Relaxed structures from a DFT study of an O vacancy in amorphous In-Ga oxide (In:Ga = 1:5)

They can include metastable forms and reference structures, such as a clean host or a free molecule. Learned potentials proposed many of the starting structures, and made any amorphous part.

A periodic cell (Ga60In12O107, charge +2), relaxed in r2SCAN:
179
Lattice="13.0556 0 0 0 13.0556 0 0 0 13.0556" pbc="T T T"
O 1.394 11.407 0.015
In 7.785 7.795 0.147
Ga 9.595 10.07 0.113
O 11.695 5.122 0.264
O 9.317 11.86 0.266
O 8.124 1.438 0.449
Ga 11.393 7.035 0.449
O 9.585 6.685 0.515
O 11.307 9.418 0.487
O 0.361 2.646 0.626
Ga 0.37 4.521 0.594
In 1.922 7.637 0.704
Ga 4.431 9.245 0.697
O 5.782 3.242 0.949
O 7.187 5.798 0.947
O 4.392 0.549 1.032
Ga 4.108 2.374 1.041
O 2 5.491 0.987
Ga 5.551 5.066 1.093
O 8.445 9.36 1.415
O 3.736 10.847 1.366
O 6.446 12.049 1.401
O 9.459 3.862 1.461
Ga 8.777 5.521 1.745
O 10.289 0.764 1.787
Ga 1.72 10.977 1.805
O 3.721 8.039 1.896
O 12.608 11.258 1.893
O 2.806 3.063 2.114
O 1.126 9.159 2.131
O 11.709 7.484 2.242
Ga 12.247 9.373 2.179
In 8.429 12.02 2.221
Ga 4.738 12.174 2.22
O 0.155 0.694 2.428
In 8.706 2.17 2.371
Ga 0.929 2.377 2.426
O 4.534 5.482 2.558
O 0.346 4.208 2.683
Ga 2.696 4.944 2.664
O 6.563 7.781 2.741
Ga 11.586 12.747 2.668
Ga 4.878 7.256 3.122
Ga 7.797 9.012 3.172
O 10.232 11.453 3.208
O 2.098 11.869 3.346
O 9.228 6.021 3.44
O 7.954 0.629 3.523
O 1.434 6.593 3.64
O 7.55 10.757 3.649
O 7.625 3.689 3.683
Ga 10.586 7.275 3.662
O 9.467 8.706 4.024
O 4.753 11.873 3.995
Ga 0.938 0.109 4.132
O 4.843 2.094 4.143
Ga 0.215 5.345 4.142
O 12.157 9.321 4.079
O 1.597 1.864 4.155
In 1.202 8.529 4.375
O 2.833 4.445 4.478
Ga 10.527 10.182 4.497
O 12.174 12.786 4.506
Ga 3.189 2.597 4.649
Ga 6.186 3.108 4.744
Ga 8.567 4.899 4.75
O 4.108 7.156 4.823
Ga 6.178 11.003 4.843
O 11.689 6.303 4.852
Ga 3.157 11.49 5.011
O 2.847 9.618 5.083
O 5.96 9.26 5.176
Ga 8.002 0.486 5.324
O 9.927 3.872 5.461
O 5.53 4.647 5.548
O 0.078 4.263 5.679
Ga 3.82 5.519 5.7
O 1.833 12.605 5.729
Ga 4.362 8.736 5.798
O 9.711 0.773 6.046
O 7.476 2.207 6
O 6.994 12.189 6.021
Ga 11.216 12.75 6.042
O 8.008 5.783 6.245
O 10.539 11.015 6.168
Ga 11.435 4.487 6.376
Ga 11.821 7.408 6.442
O 0.424 8.11 6.366
O 2.832 2.684 6.553
O 10.265 8.334 6.613
O 4.335 11.527 6.555
Ga 9.492 2.519 6.733
Ga 1.424 3.847 6.905
O 2.335 5.411 6.976
Ga 6.348 5.457 7.1
O 12.588 0.211 7.198
O 5.227 1.269 7.211
O 11.234 2.893 7.323
O 4.647 6.293 7.371
Ga 5.778 12.565 7.418
O 11.278 5.947 7.536
Ga 1.196 12.402 7.457
O 4.491 9.012 7.632
In 8.911 7.132 7.734
Ga 10.302 10.065 7.781
O 1.879 10.726 7.769
Ga 3.585 1.657 7.879
Ga 6.902 2.124 7.865
O 6.127 3.844 8.092
Ga 12.373 1.781 8.188
In 0.884 8.983 8.236
Ga 3.717 10.644 8.201
O 6.925 6.834 8.349
O 7.297 0.355 8.432
O 2.203 0.584 8.446
O 8.679 2.699 8.388
O 0.647 3.095 8.432
Ga 3.139 6.127 8.492
O 11.903 9.503 8.528
Ga 5.581 8.014 8.742
O 9.024 9.088 8.718
O 2.353 7.695 8.86
O 10.078 11.796 8.874
O 5.029 11.817 8.951
O 9.304 5.792 9.359
O 11.35 1.116 9.532
O 4.226 2.26 9.545
Ga 11.225 5.798 9.516
Ga 5.085 3.922 9.592
O 0.152 5.744 9.583
Ga 8.553 12.706 9.587
O 0.312 12.22 9.679
O 3.51 4.838 9.775
O 6.374 9.273 9.881
Ga 11.543 12.328 10.004
In 9.915 2.544 10.144
O 3.373 10.109 10.051
Ga 1.401 0.54 10.153
Ga 0.218 3.896 10.175
O 11.381 4.035 10.195
O 4.535 7.376 10.162
Ga 8.181 9.565 10.247
Ga 11.813 9.079 10.344
O 0.615 8.762 10.436
Ga 5.831 10.989 10.357
O 7.67 11.364 10.481
Ga 8.004 5.327 10.584
Ga 2.885 8.358 10.589
O 11.399 7.303 10.7
O 6.488 4.112 10.772
O 0.555 2.02 10.859
O 9.026 0.805 10.972
Ga 0.392 6.904 11.052
O 11.353 10.698 11.085
O 2.851 0.155 11.207
Ga 4.077 1.505 11.213
O 7.274 6.801 11.338
O 8.89 4.002 11.648
O 2.228 6.872 11.57
O 5.848 1.149 11.692
Ga 5.486 7.063 11.67
O 0.884 4.551 11.789
O 8.917 9.053 11.811
In 3.016 11.188 11.835
In 2.932 4.879 11.89
O 5.121 11.46 11.976
O 11.753 0.013 12.193
In 7.088 2.783 12.324
O 3.578 2.866 12.344
Ga 12.581 1.681 12.38
O 10.814 2.31 12.364
O 3.043 9.095 12.479
O 4.69 5.725 12.647
Ga 9.788 0.601 12.841
O 5.813 8.498 12.833
In 12.424 11.196 12.819
Ga 10.335 3.991 12.888
O 0.02 7.364 12.866
Ga 5.866 12.877 12.95

A periodic cell (Ga60In12O107, charge +2), relaxed in HSE06:
179
Lattice="13.0556 0 0 0 13.0556 0 0 0 13.0556" pbc="T T T"
In 7.808 7.779 0.111
Ga 9.576 10.082 0.144
O 11.716 5.093 0.274
O 9.268 11.865 0.292
O 8.159 1.475 0.452
O 9.594 6.644 0.488
Ga 11.402 6.979 0.464
O 11.308 9.494 0.481
Ga 0.397 4.506 0.585
O 0.367 2.646 0.654
In 1.909 7.644 0.686
Ga 4.425 9.233 0.693
O 5.776 3.255 0.93
O 4.372 0.55 1.036
Ga 4.108 2.378 1.026
O 1.988 5.51 0.991
O 7.18 5.825 0.971
Ga 5.548 5.076 1.081
O 8.452 9.296 1.414
O 3.739 10.841 1.355
O 6.432 12.079 1.41
O 9.464 3.876 1.485
O 10.286 0.776 1.813
Ga 8.769 5.528 1.755
Ga 1.704 10.98 1.798
O 3.712 8.03 1.882
O 12.639 11.274 1.899
O 2.814 3.064 2.104
O 1.122 9.157 2.111
O 11.677 7.514 2.222
Ga 12.253 9.39 2.158
In 8.414 12.048 2.237
Ga 4.719 12.169 2.22
In 8.722 2.177 2.376
Ga 0.944 2.382 2.447
O 0.151 0.713 2.455
O 4.522 5.484 2.539
O 0.392 4.217 2.708
Ga 2.691 4.928 2.654
Ga 11.593 12.754 2.665
O 6.543 7.783 2.8
Ga 4.858 7.251 3.118
Ga 7.798 9.001 3.17
O 10.233 11.45 3.176
O 2.104 11.871 3.337
O 9.233 6.026 3.445
O 7.965 0.646 3.529
O 7.54 10.75 3.626
O 7.641 3.689 3.702
O 1.422 6.616 3.674
Ga 10.588 7.285 3.662
O 9.47 8.711 4.032
O 4.744 11.858 3.992
Ga 0.939 0.103 4.131
O 12.16 9.325 4.057
O 1.625 1.851 4.157
O 4.85 2.107 4.169
Ga 0.231 5.349 4.164
In 1.183 8.54 4.383
O 2.842 4.452 4.474
Ga 10.535 10.191 4.466
O 12.171 12.776 4.503
Ga 3.197 2.606 4.665
Ga 6.196 3.118 4.751
Ga 8.579 4.907 4.762
O 11.694 6.312 4.841
O 4.112 7.161 4.827
Ga 6.181 11.007 4.831
Ga 3.15 11.484 5.012
O 2.836 9.613 5.08
O 5.962 9.285 5.221
Ga 7.999 0.495 5.327
O 9.925 3.875 5.486
O 5.529 4.647 5.556
O 0.083 4.268 5.695
Ga 3.82 5.525 5.699
O 1.813 12.581 5.727
Ga 4.36 8.742 5.795
O 9.708 0.765 6.04
O 7.479 2.207 6.009
O 6.98 12.202 6.006
Ga 11.212 12.74 6.033
O 10.534 11.001 6.141
O 8.008 5.784 6.253
Ga 11.443 4.459 6.39
Ga 11.819 7.38 6.442
O 0.402 8.122 6.372
O 2.83 2.687 6.564
O 10.267 8.3 6.641
O 4.318 11.537 6.56
Ga 9.497 2.504 6.74
Ga 1.424 3.843 6.925
O 2.339 5.4 6.985
Ga 6.344 5.459 7.099
O 12.575 0.192 7.201
O 5.229 1.27 7.234
O 11.247 2.857 7.303
O 4.643 6.285 7.365
Ga 5.771 12.565 7.411
O 11.305 5.92 7.536
Ga 1.196 12.399 7.465
O 4.472 9.004 7.633
In 8.89 7.131 7.746
Ga 10.294 10.036 7.742
O 1.88 10.721 7.767
Ga 3.586 1.662 7.886
Ga 6.914 2.121 7.869
O 6.151 3.846 8.102
Ga 12.373 1.764 8.194
In 0.886 8.988 8.226
Ga 3.714 10.641 8.198
O 6.909 6.855 8.328
O 7.295 0.352 8.429
O 2.2 0.595 8.442
O 8.7 2.669 8.401
O 0.638 3.085 8.445
Ga 3.147 6.131 8.488
O 11.913 9.564 8.511
Ga 5.58 8.035 8.745
O 9.027 9.086 8.718
O 10.052 11.786 8.819
O 2.335 7.681 8.866
O 5.04 11.796 8.939
O 9.299 5.795 9.358
O 11.355 1.079 9.533
Ga 11.223 5.791 9.508
O 4.221 2.272 9.55
Ga 5.103 3.919 9.596
O 0.138 5.728 9.619
O 0.326 12.229 9.626
Ga 8.555 12.713 9.581
O 3.546 4.859 9.778
O 6.383 9.28 9.886
Ga 11.552 12.272 9.865
O 3.351 10.111 10.047
Ga 1.401 0.542 10.151
In 9.931 2.516 10.167
Ga 0.204 3.881 10.191
O 11.373 4.018 10.163
O 4.537 7.399 10.167
Ga 8.191 9.575 10.242
Ga 11.81 9.108 10.316
O 0.605 8.775 10.411
Ga 5.844 10.996 10.351
O 7.677 11.367 10.465
Ga 8.016 5.309 10.595
O 11.396 7.332 10.641
Ga 2.882 8.357 10.581
O 6.506 4.09 10.775
O 0.529 1.991 10.875
O 9.04 0.792 10.974
Ga 0.375 6.939 11.031
O 11.393 10.746 11.046
O 2.853 0.152 11.196
Ga 4.07 1.51 11.213
O 7.268 6.782 11.335
O 2.205 6.878 11.566
O 5.834 1.151 11.715
O 8.896 4 11.66
Ga 5.486 7.07 11.67
O 0.918 4.498 11.793
O 8.918 9.081 11.815
In 3.015 11.18 11.826
In 2.937 4.892 11.868
O 5.114 11.46 11.961
In 7.089 2.77 12.328
O 3.576 2.872 12.337
O 11.736 0.041 12.353
Ga 12.582 1.681 12.419
O 10.823 2.329 12.358
O 3.046 9.087 12.47
O 4.69 5.722 12.63
O 13.052 7.372 12.847
O 5.82 8.482 12.849
In 12.424 11.22 12.815
Ga 9.811 0.594 12.864
Ga 10.326 3.986 12.91
Ga 5.828 12.867 12.956
O 1.396 11.388 13.053

A periodic cell (Ga60In12O107, charge +2), relaxed in r2SCAN:
179
Lattice="13.0556 0 0 0 13.0556 0 0 0 13.0556" pbc="T T T"
In 7.932 7.844 0.124
Ga 9.772 10.208 0.119
O 1.482 11.42 0.074
O 9.125 11.883 0.218
O 11.717 4.928 0.336
O 7.758 1.239 0.394
O 9.584 6.471 0.414
Ga 11.391 6.765 0.391
O 11.578 10.035 0.593
Ga 0.459 4.431 0.68
In 1.97 7.65 0.685
O 0.313 2.563 0.799
Ga 4.616 9.198 0.809
O 5.935 3.363 1
O 2.07 5.506 1.007
O 4.654 0.631 1.092
Ga 4.252 2.43 1.11
Ga 5.591 5.173 1.161
O 7.133 6.109 1.242
O 3.897 10.879 1.342
O 9.176 3.798 1.372
O 8.702 9.304 1.431
O 6.542 11.919 1.406
O 9.909 0.865 1.822
Ga 8.733 5.501 1.783
Ga 2.027 10.882 1.752
O 3.68 8.094 1.944
O 1.141 9.235 1.972
Ga 12.337 9.204 2.03
O 11.543 7.518 2.115
In 8.47 12.123 2.249
Ga 4.92 12.212 2.224
In 8.256 2.198 2.308
O 3.107 3.119 2.31
O 13.035 0.349 2.372
Ga 0.264 2.314 2.646
O 4.59 5.588 2.639
O 0.437 4.318 2.697
Ga 2.785 4.932 2.656
O 6.298 8.332 2.693
Ga 11.288 0.293 2.999
Ga 7.878 9.113 3.109
O 10.367 11.647 3.11
Ga 4.841 7.364 3.2
O 2.067 11.735 3.346
O 7.694 0.641 3.55
O 11.629 2.3 3.525
O 9.277 5.936 3.478
O 7.5 3.705 3.731
O 1.409 6.803 3.689
Ga 10.557 7.279 3.658
O 7.721 10.816 3.753
O 12.282 9.542 3.873
O 1.458 1.792 4.014
O 9.545 8.773 3.984
O 4.8 11.804 3.989
Ga 0.866 13.034 4.045
Ga 0.275 5.48 4.158
O 4.764 2.045 4.307
Ga 10.609 10.306 4.332
Ga 3.054 2.637 4.41
O 2.758 4.532 4.499
In 1.122 8.648 4.544
O 12.14 12.915 4.73
Ga 8.626 4.761 4.791
O 11.781 6.497 4.787
Ga 6.079 3.116 4.852
O 4.145 7.195 4.921
Ga 6.263 10.986 4.859
Ga 3.213 11.502 5.01
Ga 11.7 3.079 5.141
O 2.852 9.647 5.157
Ga 7.851 0.527 5.345
O 6.002 9.309 5.382
O 9.947 3.668 5.455
O 0.05 4.211 5.546
O 5.459 4.677 5.619
O 1.845 12.633 5.642
Ga 3.765 5.542 5.762
Ga 4.371 8.776 5.888
O 9.556 0.67 6.039
O 10.516 10.985 6.036
O 7.375 2.234 6.051
O 6.891 12.222 6.082
Ga 11.133 12.737 6.236
O 8.048 5.634 6.274
O 2.653 2.666 6.498
Ga 11.783 7.293 6.5
O 0.295 8.238 6.494
O 10.221 8.345 6.612
O 4.215 11.607 6.652
O 11.511 2.144 6.756
Ga 9.583 2.411 6.782
Ga 1.303 3.878 6.903
O 2.227 5.452 7.012
Ga 6.344 5.481 7.113
O 5.128 1.323 7.347
Ga 1.289 12.36 7.33
O 4.596 6.263 7.469
Ga 5.689 12.622 7.465
Ga 10.292 9.992 7.604
O 12.543 12.807 7.571
In 9.056 6.926 7.75
O 4.455 9.006 7.729
O 11.147 6.151 7.756
Ga 3.433 1.73 7.877
Ga 6.905 2.159 7.907
O 1.878 10.747 7.885
Ga 12.476 1.651 8.229
O 6.172 3.878 8.167
O 6.984 6.931 8.223
Ga 3.717 10.647 8.301
O 8.809 2.643 8.4
In 0.78 9.077 8.38
O 7.244 0.416 8.493
O 2.005 0.614 8.481
O 0.54 3.127 8.462
Ga 3.035 6.195 8.525
O 11.917 10.042 8.533
O 9.953 11.852 8.533
Ga 5.659 8.059 8.764
O 2.275 7.762 9.001
O 5.086 11.765 8.998
O 9.541 8.952 9.069
O 9.251 5.644 9.425
Ga 11.623 11.991 9.444
O 11.38 0.975 9.497
Ga 8.604 12.753 9.522
O 4.01 2.374 9.569
Ga 5.001 3.969 9.579
Ga 11.205 5.751 9.575
O 0.151 5.733 9.743
O 3.477 4.957 9.836
O 6.544 9.303 9.858
O 3.34 10.152 10.14
In 9.992 2.451 10.205
O 11.393 3.973 10.219
O 4.627 7.444 10.216
Ga 11.344 9.04 10.211
Ga 1.376 0.474 10.274
Ga 0.222 3.877 10.277
Ga 8.338 9.576 10.299
O 0.277 12.073 10.301
O 0.238 8.861 10.442
Ga 6.002 11.043 10.389
O 7.835 11.364 10.445
Ga 7.968 5.265 10.622
Ga 3.023 8.385 10.671
O 6.373 4.201 10.806
O 11.287 7.234 10.795
O 9.033 0.777 10.989
O 0.495 1.953 10.952
O 11.073 10.745 10.959
Ga 0.296 7.068 11.06
O 2.897 0.166 11.241
Ga 4.066 1.563 11.241
O 7.339 6.778 11.399
O 5.833 1.2 11.589
O 8.831 3.902 11.65
O 2.158 6.971 11.614
Ga 5.57 7.098 11.723
O 0.97 4.405 11.902
In 2.956 4.945 11.937
O 9.099 9.072 11.879
In 3.241 11.246 11.958
O 5.334 11.584 11.994
In 12.676 11.258 12.241
In 7.029 2.801 12.252
O 10.779 2.261 12.403
O 3.672 2.926 12.431
Ga 12.564 1.608 12.514
O 3.212 9.111 12.539
O 4.7 5.829 12.726
O 11.735 13.049 12.694
Ga 9.829 0.505 12.847
O 5.953 8.562 12.821
Ga 10.252 3.921 12.932
O 13.02 7.374 12.926
Ga 6.207 13.03 12.992

A periodic cell (Ga60In12O107, charge +2), relaxed in HSE06:
179
Lattice="13.0556 0 0 0 13.0556 0 0 0 13.0556" pbc="T T T"
O 1.482 11.431 0.049
In 7.93 7.838 0.143
Ga 9.771 10.195 0.161
O 9.139 11.876 0.247
O 11.717 4.919 0.337
O 7.749 1.255 0.399
Ga 11.402 6.75 0.425
O 9.597 6.491 0.453
O 11.582 10.041 0.613
Ga 0.462 4.432 0.682
In 1.98 7.646 0.673
Ga 4.574 9.219 0.748
O 0.306 2.569 0.807
O 5.9 3.362 0.971
O 2.064 5.517 1.017
O 4.634 0.631 1.085
Ga 4.231 2.426 1.086
Ga 5.576 5.169 1.13
O 7.149 6.037 1.142
O 3.89 10.884 1.329
O 9.2 3.797 1.405
O 6.533 11.947 1.405
O 8.703 9.285 1.453
Ga 2.024 10.887 1.728
O 9.913 0.867 1.818
Ga 8.727 5.498 1.789
O 3.736 8.097 1.925
O 1.159 9.233 1.904
Ga 12.369 9.192 2.025
O 11.566 7.516 2.136
Ga 4.905 12.214 2.211
In 8.277 2.189 2.309
O 3.101 3.107 2.299
In 8.461 12.117 2.257
O 13.029 0.36 2.373
Ga 2.805 4.911 2.639
O 4.59 5.582 2.612
Ga 0.26 2.32 2.652
O 0.429 4.327 2.7
O 6.46 8.112 2.79
Ga 11.287 0.297 2.998
O 10.355 11.661 3.13
Ga 4.878 7.347 3.194
Ga 7.916 9.086 3.15
O 2.055 11.726 3.329
O 11.634 2.299 3.536
O 9.269 5.94 3.482
O 7.731 0.641 3.557
O 7.509 3.689 3.734
O 1.385 6.835 3.733
Ga 10.562 7.268 3.662
O 7.691 10.8 3.728
O 12.332 9.573 3.86
O 1.462 1.787 4.006
O 9.598 8.787 3.999
O 4.783 11.805 3.974
Ga 0.866 13.031 4.032
Ga 0.28 5.485 4.162
O 4.755 2.057 4.317
Ga 10.657 10.32 4.331
Ga 3.048 2.637 4.416
O 2.764 4.534 4.482
In 1.101 8.645 4.61
O 12.14 12.911 4.722
Ga 6.081 3.115 4.849
Ga 8.621 4.759 4.793
O 11.774 6.497 4.803
Ga 6.249 11 4.845
O 4.147 7.191 4.905
Ga 3.204 11.492 5.002
Ga 11.693 3.09 5.143
O 2.834 9.641 5.173
Ga 7.864 0.527 5.351
O 5.969 9.329 5.351
O 9.938 3.661 5.456
O 0.051 4.209 5.543
O 5.462 4.673 5.613
O 1.834 12.614 5.629
Ga 3.769 5.541 5.747
Ga 4.364 8.767 5.879
O 10.545 10.976 6.044
O 9.562 0.664 6.057
O 7.371 2.225 6.051
O 6.88 12.23 6.067
Ga 11.143 12.732 6.23
O 8.047 5.625 6.278
O 2.645 2.665 6.5
Ga 11.757 7.283 6.516
O 0.261 8.239 6.529
O 4.207 11.612 6.645
O 10.201 8.336 6.654
O 11.508 2.159 6.754
Ga 9.589 2.407 6.788
Ga 1.297 3.877 6.906
O 2.232 5.44 7.007
Ga 6.339 5.482 7.105
Ga 1.292 12.368 7.323
O 5.126 1.319 7.366
O 4.591 6.252 7.445
Ga 5.685 12.621 7.458
Ga 10.295 9.995 7.619
O 12.55 12.826 7.558
O 4.466 9.005 7.719
O 11.124 6.134 7.76
In 9.042 6.91 7.758
Ga 3.432 1.738 7.878
Ga 6.91 2.157 7.904
O 1.874 10.751 7.878
Ga 12.466 1.654 8.221
O 6.179 3.879 8.165
O 6.974 6.952 8.192
Ga 3.717 10.641 8.284
O 8.816 2.63 8.404
In 0.783 9.089 8.389
O 7.246 0.415 8.491
O 2.005 0.619 8.476
O 0.532 3.125 8.462
Ga 3.045 6.195 8.506
O 11.923 10.054 8.538
O 9.954 11.85 8.547
Ga 5.677 8.088 8.773
O 2.277 7.756 8.984
O 5.097 11.742 8.981
O 9.551 8.98 9.096
O 9.238 5.655 9.443
O 11.377 0.976 9.487
Ga 11.621 11.988 9.453
Ga 8.605 12.757 9.524
O 4.009 2.393 9.563
Ga 5.016 3.976 9.579
Ga 11.194 5.752 9.579
O 3.506 4.981 9.833
O 0.134 5.723 9.761
O 6.561 9.32 9.865
O 3.315 10.153 10.121
In 9.997 2.442 10.211
O 11.378 3.968 10.213
O 4.639 7.476 10.219
Ga 11.349 9.047 10.203
Ga 1.363 0.486 10.266
Ga 0.204 3.874 10.284
Ga 8.351 9.596 10.324
O 0.267 12.089 10.308
O 0.241 8.849 10.425
Ga 6.008 11.056 10.388
O 7.833 11.379 10.456
Ga 3.014 8.381 10.649
Ga 7.975 5.268 10.655
O 6.387 4.194 10.805
O 11.288 7.246 10.773
O 9.048 0.773 10.992
O 0.481 1.955 10.956
O 11.094 10.743 10.965
Ga 0.281 7.069 11.06
O 2.891 0.181 11.218
Ga 4.059 1.577 11.229
O 7.338 6.79 11.402
O 5.82 1.216 11.599
O 2.151 6.977 11.61
O 8.828 3.902 11.677
Ga 5.573 7.106 11.725
O 0.976 4.396 11.904
In 2.947 4.954 11.914
O 9.081 9.087 11.91
In 3.218 11.26 11.912
O 5.309 11.593 11.98
In 7.022 2.806 12.261
In 12.664 11.274 12.256
O 10.779 2.258 12.406
O 3.647 2.931 12.417
Ga 12.561 1.615 12.522
O 3.188 9.123 12.511
O 11.736 0.003 12.7
O 4.684 5.83 12.7
O 5.952 8.551 12.849
Ga 9.833 0.496 12.854
O 13.016 7.359 12.926
Ga 10.251 3.906 12.953
Ga 6.183 13.044 12.994

A periodic cell (Ga60In12O107, charge +2), relaxed in r2SCAN:
179
Lattice="13.0556 0 0 0 13.0556 0 0 0 13.0556" pbc="T T T"
Ga 11.33 6.767 0.145
In 7.94 7.809 0.072
Ga 9.755 10.215 0.139
O 1.468 11.379 0.068
O 9.097 11.88 0.211
O 11.69 4.929 0.289
O 7.741 1.232 0.399
O 9.521 6.409 0.376
O 11.563 10.022 0.564
Ga 0.426 4.455 0.663
In 1.975 7.648 0.671
O 0.288 2.586 0.791
Ga 4.659 9.178 0.847
O 5.913 3.369 0.997
O 2.061 5.494 0.982
O 4.64 0.626 1.088
Ga 4.233 2.425 1.111
Ga 5.562 5.178 1.167
O 9.125 3.782 1.349
O 7.085 6.144 1.287
O 3.889 10.864 1.336
O 8.647 9.289 1.378
O 6.526 11.914 1.405
O 9.891 0.862 1.825
Ga 8.691 5.487 1.768
Ga 2.015 10.857 1.75
O 3.642 8.091 1.935
O 11.463 7.487 1.975
Ga 12.313 9.136 1.979
O 1.118 9.219 1.984
Ga 4.901 12.206 2.219
In 8.238 2.193 2.318
O 3.089 3.11 2.312
In 8.45 12.133 2.25
O 13.031 0.361 2.353
Ga 0.254 2.322 2.639
O 4.548 5.588 2.637
O 6.176 8.437 2.641
O 0.444 4.33 2.69
Ga 2.736 4.92 2.654
Ga 11.283 0.275 2.975
Ga 7.823 9.111 3.062
O 10.355 11.62 3.064
Ga 4.79 7.363 3.194
O 2.055 11.732 3.332
O 11.628 2.308 3.525
O 9.252 5.925 3.452
O 7.683 0.636 3.561
Ga 10.545 7.269 3.562
O 7.467 3.698 3.725
O 1.391 6.801 3.681
O 7.706 10.805 3.737
O 12.211 9.462 3.833
O 9.49 8.739 3.931
O 1.441 1.794 4.013
O 4.79 11.796 3.984
Ga 0.858 13.036 4.032
Ga 0.249 5.489 4.153
O 4.745 2.034 4.313
Ga 10.555 10.274 4.294
Ga 3.038 2.634 4.417
O 2.742 4.527 4.503
In 1.09 8.654 4.517
O 12.123 12.892 4.692
Ga 8.602 4.762 4.766
O 11.735 6.495 4.751
Ga 6.06 3.103 4.86
O 4.133 7.191 4.924
Ga 6.254 10.978 4.854
Ga 3.201 11.499 5.001
Ga 11.681 3.099 5.137
O 2.832 9.642 5.135
Ga 7.859 0.519 5.357
O 9.915 3.669 5.427
O 5.99 9.299 5.377
O 0.034 4.234 5.55
O 5.438 4.669 5.625
O 1.835 12.625 5.631
Ga 3.747 5.538 5.761
Ga 4.35 8.783 5.879
O 9.568 0.681 6.039
O 10.435 10.984 5.986
O 7.36 2.224 6.054
O 6.885 12.213 6.077
Ga 11.123 12.701 6.201
O 8.033 5.622 6.26
O 2.639 2.663 6.5
Ga 11.75 7.286 6.472
O 0.268 8.215 6.465
O 10.199 8.363 6.623
O 4.208 11.594 6.642
O 11.481 2.241 6.783
Ga 9.569 2.427 6.779
Ga 1.291 3.881 6.904
O 2.225 5.454 7.021
Ga 6.331 5.472 7.108
Ga 1.27 12.347 7.32
O 5.114 1.314 7.356
O 4.593 6.28 7.479
Ga 5.677 12.611 7.457
O 12.553 12.893 7.489
Ga 10.353 10.006 7.603
In 9.054 6.898 7.72
O 4.433 9.002 7.723
O 11.139 6.202 7.806
Ga 3.415 1.719 7.878
Ga 6.891 2.148 7.912
O 1.865 10.732 7.878
Ga 12.446 1.651 8.214
O 6.158 3.875 8.167
O 6.993 6.928 8.204
O 12.022 10.309 8.32
Ga 3.693 10.643 8.296
O 8.784 2.642 8.398
In 0.689 9.088 8.356
O 7.23 0.402 8.496
O 2.014 0.583 8.486
O 0.544 3.113 8.466
Ga 3.021 6.229 8.526
O 9.912 11.813 8.538
Ga 5.656 8.048 8.726
O 2.224 7.786 9.015
O 5.082 11.743 8.988
O 9.662 8.919 9.145
O 9.233 5.64 9.422
Ga 11.641 11.905 9.4
O 11.367 0.933 9.481
Ga 8.595 12.733 9.519
O 3.986 2.376 9.57
Ga 4.975 3.97 9.569
Ga 11.159 5.706 9.627
O 0.071 5.718 9.746
O 3.458 4.97 9.829
O 6.567 9.295 9.81
O 3.323 10.162 10.144
In 9.978 2.402 10.193
O 11.372 3.918 10.199
O 4.635 7.448 10.19
Ga 1.369 0.465 10.273
Ga 0.202 3.844 10.267
O 12.997 8.673 10.293
Ga 8.345 9.581 10.266
O 0.276 12.065 10.311
Ga 5.995 11.029 10.381
Ga 11.114 8.873 10.502
O 7.83 11.348 10.466
Ga 7.942 5.239 10.608
Ga 3.055 8.392 10.661
O 6.342 4.198 10.805
O 11.096 10.708 10.942
O 9.003 0.755 10.993
O 0.483 1.944 10.96
Ga 0.339 6.998 11.062
O 11.149 7.038 11.123
Ga 4.053 1.556 11.239
O 2.886 0.158 11.255
O 7.324 6.77 11.364
O 5.82 1.197 11.588
O 8.806 3.881 11.629
O 2.177 6.973 11.581
Ga 5.556 7.096 11.712
O 9.201 9.049 11.827
O 0.95 4.432 11.875
In 2.95 4.928 11.936
In 3.247 11.235 11.978
O 5.337 11.576 11.986
In 12.652 11.292 12.244
In 7.01 2.798 12.257
O 10.748 2.254 12.402
O 3.655 2.919 12.431
Ga 12.538 1.615 12.517
O 3.247 9.091 12.534
O 11.709 0.003 12.72
O 4.687 5.835 12.72
Ga 9.8 0.509 12.848
O 5.968 8.563 12.792
Ga 10.22 3.919 12.921
O 0.004 7.375 12.912
Ga 6.197 13.024 12.988
